Relaxed structures: MoSe2 on GaGeTe

In the stack, the two sheets are strained by up to about 3% to share a cell.

The stack (Ga18Ge18Mo13Se26Te18), relaxed in r2SCAN+rVV10:
93
Lattice="12.0375 0 0 -6.0188 10.4248 0 0 0 29.1632" pbc="T T F"
Te 0 2.317 6.987
Te 4.012 2.317 6.99
Te 8.025 2.316 6.99
Te -2.006 5.792 6.989
Te 2.006 5.792 6.989
Te 6.019 5.792 6.99
Te -4.012 9.267 6.987
Te 0 9.266 6.989
Te 4.013 9.266 6.987
Ga 2.005 1.157 8.264
Ga 6.019 1.157 8.267
Ga 10.033 1.157 8.264
Ga 0 4.632 8.266
Ga 4.012 4.634 8.267
Ga 8.026 4.634 8.267
Ga -2.007 8.109 8.266
Ga 2.008 8.109 8.266
Ga 6.019 8.11 8.264
Ge 2.005 1.158 10.683
Ge 6.019 1.159 10.685
Ge 10.032 1.158 10.683
Ge 0 4.631 10.684
Ge 4.013 4.633 10.684
Ge 8.024 4.633 10.684
Ge -2.008 8.109 10.684
Ge 2.008 8.109 10.684
Ge 6.019 8.109 10.683
Ge 0 0 11.488
Ge 4.012 0.001 11.488
Ge 8.025 0.002 11.488
Ge 2.008 3.474 11.488
Ge 6.019 3.475 11.488
Ge 10.03 3.473 11.488
Ge 0 6.95 11.486
Ge 8.023 6.949 11.488
Ge 4.015 6.95 11.488
Ga 4.014 -0.001 13.907
Ga 8.023 0 13.907
Ga -2.008 3.477 13.906
Ga 2.009 3.476 13.906
Ga 6.019 3.476 13.906
Ga 4.013 6.949 13.907
Ga 8.024 6.948 13.906
Ga 0 6.951 13.908
Ga 6.018 10.423 13.906
Te 0.002 2.32 15.17
Te 4.017 2.313 15.182
Te 8.022 2.321 15.184
Te -2.004 5.794 15.186
Te 2.011 5.794 15.186
Te 6.018 5.79 15.188
Te -4.015 9.259 15.177
Te -0.001 9.265 15.189
Te 4.006 9.268 15.18
Se 5.402 0.44 18.85
Se 6.327 3.644 18.849
Se 4.013 6.052 18.849
Se -1.542 7.657 18.848
Se 1.701 8.456 18.847
Se 8.648 1.232 18.856
Se -0.155 2.038 18.871
Se 3.08 2.847 18.859
Se -2.469 4.442 18.854
Se 0.767 5.246 18.854
Se 7.258 6.856 18.851
Se 4.947 9.259 18.862
Se -3.856 10.068 18.864
Mo 0.311 0.17 20.513
Mo 3.552 0.975 20.506
Mo 6.792 1.773 20.501
Mo 10.031 2.574 20.508
Mo 1.234 3.379 20.51
Mo 4.476 4.181 20.501
Mo 7.717 4.981 20.5
Mo -1.081 5.784 20.502
Mo 2.161 6.585 20.5
Mo 5.404 7.386 20.503
Mo -3.392 8.19 20.503
Mo -0.152 8.992 20.499
Mo 3.089 9.79 20.504
Se 6.328 3.645 22.15
Se 5.405 0.437 22.151
Se 8.643 1.237 22.153
Se -0.154 2.042 22.158
Se 3.089 2.845 22.154
Se -2.469 4.448 22.152
Se 0.772 5.251 22.152
Se 4.013 6.051 22.15
Se 7.255 6.852 22.151
Se -1.541 7.655 22.15
Se 1.698 8.456 22.151
Se 4.94 9.256 22.155
Se -3.854 10.06 22.155
